Relaxed structures from a DFT study of these cases:
- bis(cyclopentadienyl)ruthenium adsorbed on a full inhibitor layer of butanal (bound by butanal → C4H7O* + ½ H2; 3.8 per nm²) on bare Ru(0001)
- the reaction RuCp2 → C10H9Ru* + H* (by C-H scission; RuCp2 = bis(cyclopentadienyl)ruthenium) at a full inhibitor layer of butanal (bound by butanal → C4H7O* + ½ H2; 3.8 per nm²) on bare Ru(0001)
- bis(cyclopentadienyl)ruthenium adsorbed on a full inhibitor layer of butanal (bound by butanal → C4H7O* + ½ H2; 3.8 per nm²), less one molecule per cell, on bare Ru(0001)
- the reaction RuCp2 → C10H9Ru* + H* (by C-H scission; RuCp2 = bis(cyclopentadienyl)ruthenium) at a full inhibitor layer of butanal (bound by butanal → C4H7O* + ½ H2; 3.8 per nm²), less one molecule per cell, on bare Ru(0001)

They can include metastable forms and reference structures, such as a clean host or a free molecule. Learned potentials proposed many of the starting structures, and made any amorphous part.

A slab (C34H52O6Ru101), relaxed in r2SCAN+rVV10 with the first 50 atoms held:
193
Lattice="13.485 0 0 -6.7425 11.6784 0 0 0 27.5" pbc="T T F"
Ru 0 1.557 6
Ru 2.697 1.557 6
Ru 5.394 1.557 6
Ru 8.091 1.557 6
Ru 10.788 1.557 6
Ru -1.349 3.893 6
Ru 1.348 3.893 6
Ru 4.045 3.893 6
Ru 6.742 3.893 6
Ru 9.439 3.893 6
Ru -2.697 6.229 6
Ru 0 6.229 6
Ru 2.697 6.229 6
Ru 5.394 6.229 6
Ru 8.091 6.229 6
Ru -4.046 8.564 6
Ru -1.349 8.564 6
Ru 1.348 8.564 6
Ru 4.045 8.564 6
Ru 6.742 8.564 6
Ru -5.394 10.9 6
Ru -2.697 10.9 6
Ru 0 10.9 6
Ru 2.697 10.9 6
Ru 5.394 10.9 6
Ru 1.348 0.779 8.126
Ru 4.045 0.779 8.126
Ru 6.742 0.779 8.126
Ru 9.439 0.779 8.126
Ru 12.136 0.779 8.126
Ru 0 3.114 8.126
Ru 2.697 3.114 8.126
Ru 5.394 3.114 8.126
Ru 8.091 3.114 8.126
Ru 10.788 3.114 8.126
Ru -1.349 5.45 8.126
Ru 1.348 5.45 8.126
Ru 4.045 5.45 8.126
Ru 6.742 5.45 8.126
Ru 9.439 5.45 8.126
Ru -2.697 7.786 8.126
Ru 0 7.786 8.126
Ru 2.697 7.786 8.126
Ru 5.394 7.786 8.126
Ru 8.091 7.786 8.126
Ru -4.046 10.121 8.126
Ru -1.349 10.121 8.126
Ru 1.348 10.121 8.126
Ru 4.045 10.121 8.126
Ru 6.742 10.121 8.126
Ru 5.398 1.55 10.248
Ru 2.686 1.557 10.232
Ru 8.085 1.56 10.242
Ru 10.8 1.553 10.222
Ru 9.439 3.878 10.246
Ru 5.396 6.215 10.245
Ru 8.071 6.236 10.238
Ru -1.349 8.558 10.236
Ru 4.041 8.563 10.246
Ru -2.691 10.881 10.233
Ru -0.015 10.907 10.246
Ru 2.691 10.89 10.229
Ru 5.387 10.898 10.243
Ru -0.004 1.561 10.268
Ru -1.346 3.882 10.269
Ru 1.346 3.89 10.26
Ru 4.044 3.884 10.25
Ru 6.732 3.89 10.297
Ru -2.701 6.237 10.262
Ru 0.004 6.217 10.257
Ru 2.682 6.232 10.264
Ru 6.745 8.55 10.253
Ru -4.056 8.557 10.277
Ru 1.343 8.554 10.256
Ru -5.408 10.895 10.265
Ru 4 0.728 12.323
Ru 9.395 0.732 12.338
Ru 1.353 0.771 12.299
Ru 6.769 0.786 12.296
Ru 12.148 0.786 12.273
Ru 2.759 3.114 12.293
Ru 5.327 3.097 12.327
Ru 8.144 3.108 12.294
Ru 10.727 3.11 12.315
Ru -1.375 5.438 12.273
Ru 1.32 5.434 12.338
Ru 4.039 5.446 12.274
Ru 9.432 5.453 12.277
Ru 0.014 7.767 12.307
Ru 2.704 7.799 12.313
Ru 8.096 7.767 12.344
Ru -4.07 10.11 12.286
Ru -1.317 10.117 12.303
Ru 1.354 10.119 12.262
Ru 6.669 10.137 12.324
Ru 4.096 10.159 12.275
Ru -0.031 3.093 12.393
Ru 6.72 5.411 12.391
Ru -2.67 7.76 12.37
Ru 5.308 7.761 12.378
O 3.929 2.796 14.12
O 9.477 2.857 14.121
H 3.16 8.521 14.136
O 5.244 10 14.091
C 2.851 0.595 14.226
H 1.874 1.152 14.237
C 7.972 6.11 14.229
H -0.257 7.982 14.201
C -1.293 8.523 14.174
C 8.392 0.655 14.29
H 7.406 1.184 14.331
H 8.943 5.519 14.277
C 4.074 7.864 14.288
O -1.245 9.821 14.335
H -4.091 10.059 14.297
C 3.989 1.462 14.361
C 9.532 1.522 14.351
O 1.035 5.195 14.364
O 8.07 7.419 14.358
C 5.249 8.675 14.387
C 0.835 3.894 14.475
H 1.233 10.202 14.517
C -0.428 3.264 14.584
C 6.79 5.385 14.577
H -1.174 5.919 14.583
C -2.378 7.678 14.565
H -1.289 3.92 14.687
H 12.454 1.18 14.798
H 1.714 3.306 14.761
H 3.528 5.817 14.82
H 10.388 1.18 14.932
H 6.012 6.062 14.904
H 4.818 1.137 14.993
H -3.219 8.182 15.034
H 6.078 8.349 15.018
C -3.946 10.956 14.967
H 7.657 3.483 15.055
C 1.687 11.045 15.082
H -2.822 5.649 15.159
C -1.992 6.358 15.179
H 5.911 3.565 15.267
C 3.779 6.772 15.305
H 2.732 10.766 15.253
C -0.554 1.985 15.382
C 6.844 4.121 15.399
H -2.974 10.757 15.42
H -6.051 10.96 15.48
H 0.442 1.61 15.626
H 1.707 7.317 15.6
H 4.655 6.598 15.936
C -5.081 10.874 15.978
H 3.698 4.124 16.236
C 2.612 7.189 16.197
H -0.129 11.385 16.208
C 0.923 11.163 16.398
H 11.151 2.612 16.461
H -5.055 9.913 16.497
C -1.476 6.504 16.611
H -0.596 7.15 16.643
C 12.145 2.21 16.672
H 2.837 8.133 16.704
H -4.993 11.674 16.719
C 7.054 4.45 16.88
H 8.088 0.284 17.013
C 3.308 3.504 17.027
H 7.973 5.026 17.021
H -1.196 5.53 17.022
H 2.416 6.426 16.954
H 0.968 10.23 16.963
H 12.029 1.276 17.229
H 1.203 4.229 17.245
H -0.825 2.925 17.316
H 6.22 5.031 17.281
H -2.242 6.94 17.258
H 5.047 2.185 17.528
H 7.133 3.537 17.477
C 1.982 3.548 17.557
C 4.019 2.466 17.703
C 1.874 2.539 18.565
C 3.135 1.871 18.656
H 4.709 6.561 18.721
Ru 3.399 3.98 19.145
H 0.996 2.318 19.153
H 3.375 1.059 19.324
C 4.343 5.911 19.502
H 2.22 6.579 19.757
H 6.121 4.635 19.978
C 3.025 5.923 20.053
C 5.091 4.894 20.17
C 4.236 4.278 21.135
C 2.959 4.914 21.062
H 2.094 4.673 21.661
H 4.506 3.472 21.8

A slab (C34H52O6Ru101), relaxed in r2SCAN+rVV10 with the first 50 atoms held:
193
Lattice="13.485 0 0 -6.7425 11.6784 0 0 0 27.5" pbc="T T F"
Ru 0 1.557 6
Ru 2.697 1.557 6
Ru 5.394 1.557 6
Ru 8.091 1.557 6
Ru 10.788 1.557 6
Ru -1.349 3.893 6
Ru 1.348 3.893 6
Ru 4.045 3.893 6
Ru 6.742 3.893 6
Ru 9.439 3.893 6
Ru -2.697 6.229 6
Ru 0 6.229 6
Ru 2.697 6.229 6
Ru 5.394 6.229 6
Ru 8.091 6.229 6
Ru -4.046 8.564 6
Ru -1.349 8.564 6
Ru 1.348 8.564 6
Ru 4.045 8.564 6
Ru 6.742 8.564 6
Ru -5.394 10.9 6
Ru -2.697 10.9 6
Ru 0 10.9 6
Ru 2.697 10.9 6
Ru 5.394 10.9 6
Ru 1.348 0.779 8.126
Ru 4.045 0.779 8.126
Ru 6.742 0.779 8.126
Ru 9.439 0.779 8.126
Ru 12.136 0.779 8.126
Ru 0 3.114 8.126
Ru 2.697 3.114 8.126
Ru 5.394 3.114 8.126
Ru 8.091 3.114 8.126
Ru 10.788 3.114 8.126
Ru -1.349 5.45 8.126
Ru 1.348 5.45 8.126
Ru 4.045 5.45 8.126
Ru 6.742 5.45 8.126
Ru 9.439 5.45 8.126
Ru -2.697 7.786 8.126
Ru 0 7.786 8.126
Ru 2.697 7.786 8.126
Ru 5.394 7.786 8.126
Ru 8.091 7.786 8.126
Ru -4.046 10.121 8.126
Ru -1.349 10.121 8.126
Ru 1.348 10.121 8.126
Ru 4.045 10.121 8.126
Ru 6.742 10.121 8.126
Ru 5.397 1.55 10.248
Ru 2.686 1.557 10.232
Ru 8.085 1.56 10.242
Ru 10.8 1.553 10.221
Ru 4.044 3.884 10.25
Ru 9.439 3.879 10.246
Ru 5.396 6.215 10.244
Ru 8.071 6.236 10.237
Ru -1.35 8.557 10.237
Ru 4.041 8.564 10.245
Ru -2.692 10.882 10.234
Ru -0.015 10.907 10.246
Ru 2.69 10.89 10.229
Ru 5.388 10.899 10.244
Ru -0.004 1.561 10.268
Ru -1.346 3.883 10.268
Ru 1.346 3.89 10.259
Ru 6.732 3.891 10.298
Ru -2.7 6.237 10.263
Ru 0.003 6.217 10.256
Ru 2.682 6.232 10.263
Ru 6.745 8.55 10.252
Ru -4.055 8.557 10.277
Ru 1.342 8.554 10.256
Ru -5.409 10.894 10.265
Ru 3.999 0.729 12.324
Ru 9.395 0.732 12.337
Ru 1.351 0.772 12.298
Ru 6.769 0.786 12.296
Ru 12.148 0.787 12.274
Ru 2.759 3.115 12.293
Ru 5.328 3.099 12.327
Ru 8.144 3.109 12.294
Ru 10.728 3.112 12.315
Ru -1.374 5.438 12.272
Ru 1.319 5.435 12.336
Ru 4.039 5.447 12.273
Ru 9.433 5.453 12.278
Ru 0.013 7.767 12.308
Ru 2.703 7.801 12.312
Ru 8.096 7.767 12.344
Ru -4.071 10.111 12.287
Ru -1.317 10.117 12.302
Ru 1.352 10.12 12.262
Ru 6.668 10.137 12.325
Ru 4.095 10.16 12.275
Ru -0.032 3.094 12.392
Ru 6.721 5.412 12.39
Ru -2.668 7.759 12.373
Ru 5.309 7.761 12.377
O 3.921 2.799 14.123
O 9.474 2.856 14.12
H 3.157 8.523 14.126
O 5.243 9.996 14.091
C 2.846 0.597 14.224
H 1.867 1.153 14.232
C 7.969 6.111 14.234
H -0.264 7.984 14.21
C -1.297 8.528 14.18
C 8.389 0.653 14.288
H 7.402 1.181 14.326
H 8.942 5.521 14.28
C 4.07 7.862 14.28
O -1.247 9.828 14.333
H -4.128 10.066 14.297
C 3.982 1.465 14.364
C 9.528 1.521 14.352
O 1.022 5.2 14.358
O 8.068 7.42 14.358
C 5.246 8.672 14.385
C 0.821 3.899 14.472
H 1.231 10.201 14.523
C -0.444 3.272 14.579
C 6.788 5.384 14.578
C -2.386 7.691 14.572
H -1.302 3.932 14.677
H -1.161 5.95 14.671
H 12.437 1.188 14.801
H 1.698 3.31 14.763
H 3.512 5.818 14.814
H 10.383 1.179 14.933
H 6.007 6.058 14.903
H 4.811 1.14 14.996
H -3.231 8.205 15.025
H 6.072 8.344 15.019
C -3.952 10.959 14.965
H 7.675 3.496 15.069
C 1.684 11.046 15.085
H 5.921 3.545 15.238
H -2.827 5.662 15.179
C -2.009 6.385 15.222
C 3.767 6.773 15.298
H 2.73 10.767 15.256
C -0.575 1.997 15.383
C 6.842 4.117 15.395
H -2.973 10.747 15.398
H -6.046 10.989 15.522
H 0.421 1.624 15.636
H 1.696 7.326 15.585
H 4.64 6.593 15.931
C -5.067 10.894 16
H 3.625 4.061 16.21
C 2.6 7.2 16.185
H -0.131 11.391 16.21
H 11.124 2.633 16.446
C 0.921 11.17 16.401
H -5.041 9.936 16.523
H 1.789 0.018 16.735
C 12.117 2.232 16.667
C -1.567 6.571 16.675
H -0.701 7.235 16.735
H 2.828 8.147 16.685
C 7.004 4.444 16.882
H 2.403 6.443 16.948
H 8.085 0.295 17.011
H 0.967 10.24 16.971
C 3.225 3.523 17.055
H 7.903 5.042 17.051
H -1.291 5.612 17.122
H 11.997 1.304 17.232
H 1.146 4.33 17.231
H -0.856 2.953 17.307
H 6.144 5 17.262
H -2.371 7.006 17.273
H 7.089 3.53 17.477
H 4.925 2.189 17.644
C 1.907 3.654 17.592
C 3.91 2.52 17.807
H 4.713 6.68 18.504
C 1.778 2.733 18.679
C 3.018 2.034 18.813
Ru 3.356 4.163 19.129
H 0.9 2.588 19.29
C 4.346 6.092 19.332
H 3.239 1.27 19.542
H 2.244 6.828 19.578
H 6.107 4.816 19.87
C 3.038 6.173 19.902
C 5.085 5.107 20.058
C 2.97 5.24 20.982
C 4.234 4.582 21.079
H 2.114 5.065 21.616
H 4.501 3.823 21.798

A slab (C34H52O6Ru101), relaxed in r2SCAN+rVV10 with the first 50 atoms held:
193
Lattice="13.485 0 0 -6.7425 11.6784 0 0 0 27.5" pbc="T T F"
Ru 0 1.557 6
Ru 2.697 1.557 6
Ru 5.394 1.557 6
Ru 8.091 1.557 6
Ru 10.788 1.557 6
Ru -1.349 3.893 6
Ru 1.348 3.893 6
Ru 4.045 3.893 6
Ru 6.742 3.893 6
Ru 9.439 3.893 6
Ru -2.697 6.229 6
Ru 0 6.229 6
Ru 2.697 6.229 6
Ru 5.394 6.229 6
Ru 8.091 6.229 6
Ru -4.046 8.564 6
Ru -1.349 8.564 6
Ru 1.348 8.564 6
Ru 4.045 8.564 6
Ru 6.742 8.564 6
Ru -5.394 10.9 6
Ru -2.697 10.9 6
Ru 0 10.9 6
Ru 2.697 10.9 6
Ru 5.394 10.9 6
Ru 1.348 0.779 8.126
Ru 4.045 0.779 8.126
Ru 6.742 0.779 8.126
Ru 9.439 0.779 8.126
Ru 12.136 0.779 8.126
Ru 0 3.114 8.126
Ru 2.697 3.114 8.126
Ru 5.394 3.114 8.126
Ru 8.091 3.114 8.126
Ru 10.788 3.114 8.126
Ru -1.349 5.45 8.126
Ru 1.348 5.45 8.126
Ru 4.045 5.45 8.126
Ru 6.742 5.45 8.126
Ru 9.439 5.45 8.126
Ru -2.697 7.786 8.126
Ru 0 7.786 8.126
Ru 2.697 7.786 8.126
Ru 5.394 7.786 8.126
Ru 8.091 7.786 8.126
Ru -4.046 10.121 8.126
Ru -1.349 10.121 8.126
Ru 1.348 10.121 8.126
Ru 4.045 10.121 8.126
Ru 6.742 10.121 8.126
Ru 5.391 1.562 10.23
Ru 10.787 1.557 10.233
Ru -1.352 3.884 10.245
Ru 1.35 3.894 10.236
Ru 9.444 3.877 10.247
Ru -2.685 6.241 10.242
Ru 0 6.223 10.241
Ru 2.707 6.23 10.248
Ru 8.078 6.232 10.23
Ru -1.353 8.567 10.221
Ru 1.358 8.559 10.241
Ru -0.008 10.909 10.236
Ru 5.402 10.888 10.249
Ru 8.086 1.547 10.264
Ru -0.001 1.557 10.256
Ru 2.69 1.551 10.255
Ru 4.048 3.894 10.258
Ru 6.719 3.904 10.258
Ru 5.385 6.215 10.27
Ru -4.048 8.56 10.264
Ru 4.045 8.559 10.253
Ru 6.745 8.568 10.273
Ru -5.402 10.893 10.263
Ru -2.704 10.901 10.252
Ru 2.698 10.907 10.258
Ru 1.346 0.763 12.282
Ru 6.723 0.756 12.285
Ru 12.118 0.765 12.279
Ru 2.678 3.113 12.289
Ru 5.371 3.078 12.331
Ru 8.08 3.095 12.276
Ru 10.786 3.107 12.315
Ru -1.353 5.431 12.26
Ru 1.295 5.443 12.315
Ru 9.472 5.453 12.255
Ru 0.018 7.781 12.283
Ru 5.39 7.779 12.303
Ru 8.103 7.773 12.319
Ru 2.671 7.871 12.297
Ru -4.053 10.118 12.289
Ru -1.316 10.105 12.281
Ru 1.373 10.112 12.27
Ru 4.031 10.085 12.276
Ru 4.004 0.735 12.373
Ru 9.416 0.732 12.364
Ru 0.008 3.071 12.362
Ru 6.774 5.381 12.368
Ru 4.083 5.477 12.45
Ru -2.65 7.757 12.364
Ru 6.729 10.123 12.36
H 2.677 6.307 13.191
H 9.311 5.64 14.061
C 8.204 6.046 14.093
H -0.225 7.906 14.145
C -1.248 8.47 14.144
C 10.599 1.436 14.209
C 1.157 3.836 14.237
H 11.582 0.876 14.269
C 5.059 1.218 14.281
O 5.267 2.543 14.284
O 10.664 2.746 14.328
H 8.608 3.318 14.255
H 2.223 3.448 14.305
O 1.025 5.136 14.309
O 8.088 7.324 14.333
O -1.151 9.766 14.3
O 6.299 10.339 14.325
H 5.941 0.57 14.489
C 9.457 0.643 14.544
C 7.297 5.039 14.5
C 4.303 5.895 14.517
H 4.877 8.101 14.52
C 3.739 0.758 14.562
C 0.113 2.939 14.571
C -2.35 7.655 14.558
H 1.19 1.076 14.655
H -3.263 10.291 14.68
H 3.126 1.618 14.823
H 8.616 1.211 14.939
H -0.789 3.425 14.938
H 3.865 10.534 14.873
H 7.022 3.005 15.03
C 7.837 3.719 14.959
H -2.727 5.549 14.986
H -1.054 5.993 14.995
C 4.827 7.138 15.04
H -3.186 8.209 14.985
H 2.132 10.313 15.047
H 6.461 5.398 15.069
H -0.396 0.998 15.338
C 0.469 1.652 15.26
C -2.051 6.355 15.275
H 7.655 9.116 15.287
C 2.949 11.013 15.254
C -3.432 11.185 15.289
C 6.89 9.879 15.422
H -4.51 11.246 15.448
H 0.479 7.043 15.545
H 4.068 3.94 15.578
C 4.355 4.977 15.621
H 9.419 4.497 16.249
C 8.555 3.835 16.307
Ru 3.203 6.628 16.437
C 5.338 6.935 16.362
C 1.055 7.038 16.445
H -1.664 10.87 16.506
H 1.934 2.524 16.623
C -2.738 10.998 16.638
C 1.039 1.895 16.658
H 8.903 2.86 16.652
C 5.037 5.587 16.728
H 1.673 9.166 16.663
C 6.575 10.304 16.66
C -2.154 6.546 16.79
H 5.803 11.058 16.781
C 3.089 11.257 16.76
H 10.553 0.378 16.948
H 5.865 7.668 16.95
H 7.862 4.241 17.049
C 1.722 8.155 17.021
H 1.294 0.953 17.145
H 0.947 4.892 17.059
H -3.181 6.805 17.064
H -1.498 7.347 17.135
C 1.317 5.888 17.242
H -3.126 10.114 17.15
H 2.135 11.568 17.194
H 3.834 0.187 17.282
H 0.3 2.408 17.28
H -1.879 5.632 17.32
H 3.436 10.361 17.278
H 5.289 5.108 17.663
H 7.836 8.911 17.663
C 7.251 9.809 17.898
C 2.419 7.696 18.177
C 2.163 6.296 18.316
H -5.505 10.55 18.257
H 3.019 8.297 18.841
H 5.541 8.766 18.758
C 6.27 9.529 19.038
H 2.552 5.658 19.094
H 5.714 10.435 19.292
H 6.79 9.192 19.937

A slab (C34H52O6Ru101), relaxed in r2SCAN+rVV10 with the first 50 atoms held:
193
Lattice="13.485 0 0 -6.7425 11.6784 0 0 0 27.5" pbc="T T F"
Ru 0 1.557 6
Ru 2.697 1.557 6
Ru 5.394 1.557 6
Ru 8.091 1.557 6
Ru 10.788 1.557 6
Ru -1.349 3.893 6
Ru 1.348 3.893 6
Ru 4.045 3.893 6
Ru 6.742 3.893 6
Ru 9.439 3.893 6
Ru -2.697 6.229 6
Ru 0 6.229 6
Ru 2.697 6.229 6
Ru 5.394 6.229 6
Ru 8.091 6.229 6
Ru -4.046 8.564 6
Ru -1.349 8.564 6
Ru 1.348 8.564 6
Ru 4.045 8.564 6
Ru 6.742 8.564 6
Ru -5.394 10.9 6
Ru -2.697 10.9 6
Ru 0 10.9 6
Ru 2.697 10.9 6
Ru 5.394 10.9 6
Ru 1.348 0.779 8.126
Ru 4.045 0.779 8.126
Ru 6.742 0.779 8.126
Ru 9.439 0.779 8.126
Ru 12.136 0.779 8.126
Ru 0 3.114 8.126
Ru 2.697 3.114 8.126
Ru 5.394 3.114 8.126
Ru 8.091 3.114 8.126
Ru 10.788 3.114 8.126
Ru -1.349 5.45 8.126
Ru 1.348 5.45 8.126
Ru 4.045 5.45 8.126
Ru 6.742 5.45 8.126
Ru 9.439 5.45 8.126
Ru -2.697 7.786 8.126
Ru 0 7.786 8.126
Ru 2.697 7.786 8.126
Ru 5.394 7.786 8.126
Ru 8.091 7.786 8.126
Ru -4.046 10.121 8.126
Ru -1.349 10.121 8.126
Ru 1.348 10.121 8.126
Ru 4.045 10.121 8.126
Ru 6.742 10.121 8.126
Ru 10.806 1.546 10.243
Ru 2.689 1.557 10.241
Ru 5.399 1.553 10.248
Ru 8.089 1.555 10.243
Ru 1.352 3.879 10.249
Ru 4.047 3.889 10.248
Ru 9.444 3.881 10.238
Ru 0.001 6.226 10.228
Ru 8.08 6.234 10.228
Ru -1.355 8.562 10.227
Ru 1.343 8.569 10.223
Ru -2.696 10.887 10.23
Ru -0.016 10.918 10.24
Ru 2.704 10.882 10.25
Ru 5.389 10.896 10.23
Ru -0.009 1.55 10.268
Ru -1.342 3.88 10.263
Ru 6.726 3.891 10.28
Ru -2.694 6.234 10.269
Ru 2.696 6.239 10.254
Ru 5.39 6.221 10.259
Ru -4.044 8.557 10.27
Ru 4.026 8.567 10.284
Ru 6.745 8.557 10.269
Ru -5.392 10.889 10.255
Ru 12.141 0.732 12.296
Ru 1.371 0.787 12.299
Ru 6.774 0.782 12.3
Ru 2.757 3.117 12.285
Ru 5.325 3.109 12.325
Ru 8.148 3.122 12.266
Ru 10.731 3.118 12.3
Ru -1.3 5.449 12.287
Ru 1.275 5.455 12.276
Ru 4.024 5.474 12.314
Ru 9.434 5.457 12.268
Ru 0.007 7.776 12.274
Ru 5.378 7.773 12.297
Ru 8.091 7.786 12.331
Ru -4.065 10.109 12.279
Ru -1.32 10.118 12.291
Ru 1.354 10.11 12.267
Ru 4.071 10.142 12.338
Ru 6.714 10.137 12.294
Ru 3.988 0.73 12.353
Ru 9.385 0.743 12.373
Ru -0.064 3.071 12.412
Ru 6.734 5.406 12.357
Ru 2.685 7.734 12.409
Ru -2.668 7.764 12.38
H 2.695 9.348 13.338
O 3.93 2.892 14.119
O 9.436 2.966 14.078
O 0.173 5.388 14.078
O 5.723 10.712 14.07
H 7.336 1.4 14.219
H 8.969 5.552 14.214
C 7.968 6.095 14.173
C 3.499 6.984 14.165
C -1.374 8.465 14.207
C 2.896 0.681 14.287
C 8.291 0.808 14.293
H 1.911 1.227 14.271
O 7.996 7.407 14.334
H -0.409 7.863 14.286
O -1.233 9.778 14.301
C 4.018 1.565 14.365
C 9.454 1.637 14.353
C 0.302 4.082 14.397
C -0.808 3.232 14.536
H -1.777 3.735 14.526
C 6.826 5.319 14.521
H 2.759 4.879 14.601
C -2.563 7.775 14.59
H -4.478 10.343 14.724
H 6.031 5.984 14.814
H 4.611 8.812 14.843
H 1.238 3.801 14.884
C 3.389 5.706 14.873
H -3.376 8.437 14.875
H 0.794 10.564 14.881
H 4.871 1.259 14.976
H 10.273 1.309 14.994
H 7.559 3.341 14.952
C 4.381 7.775 15.009
H 12.254 1.205 15.135
H -3.143 5.76 15.202
H -2.833 10.727 15.201
C -3.844 11.132 15.168
H 7.015 9.708 15.321
C 6.119 10.331 15.305
C 1.425 11.358 15.288
H 5.889 3.633 15.404
C 6.887 4.079 15.377
H -1.461 6.124 15.37
C -0.722 2.093 15.511
C -2.455 6.558 15.482
H 2.409 10.915 15.47
H 0.322 1.795 15.642
C 4.202 5.727 16.051
C 4.82 7.013 16.134
H 0.298 8.934 16.104
Ru 2.706 7.216 16.316
H 6.607 0.736 16.361
C 5.459 10.587 16.441
H 4.538 11.167 16.406
H 1.375 0.106 16.584
C 7.546 0.219 16.579
H -0.05 6.304 16.639
C -4.335 11.434 16.583
H 11.119 2.818 16.73
H 4.34 4.902 16.733
C 7.374 4.405 16.791
H 8.404 4.773 16.764
C 0.873 8.341 16.797
C -1.319 2.523 16.851
C -2.739 6.948 16.933
H 5.525 7.34 16.883
H 3.035 0.524 17.043
H -3.77 7.297 17.032
H 8.213 0.943 17.058
C 0.675 6.957 17.094
H -4.285 10.538 17.206
H -0.78 3.385 17.254
H 6.763 5.176 17.266
H -2.077 7.75 17.268
H 0.58 11.105 17.292
H 7.351 3.515 17.426
H 12.213 1.717 17.583
H -2.603 6.094 17.604
C 1.964 8.809 17.594
H 6.804 9.45 17.624
H 2.368 9.809 17.607
C 5.876 10.016 17.759
C 1.626 6.573 18.081
H 5.117 9.289 18.081
C 2.427 7.717 18.391
H 1.735 5.588 18.509
H 0.097 0.082 18.632
C 6.053 11.044 18.875
H 5.129 11.604 19.04
H 3.24 7.748 19.1
H 6.317 10.557 19.815
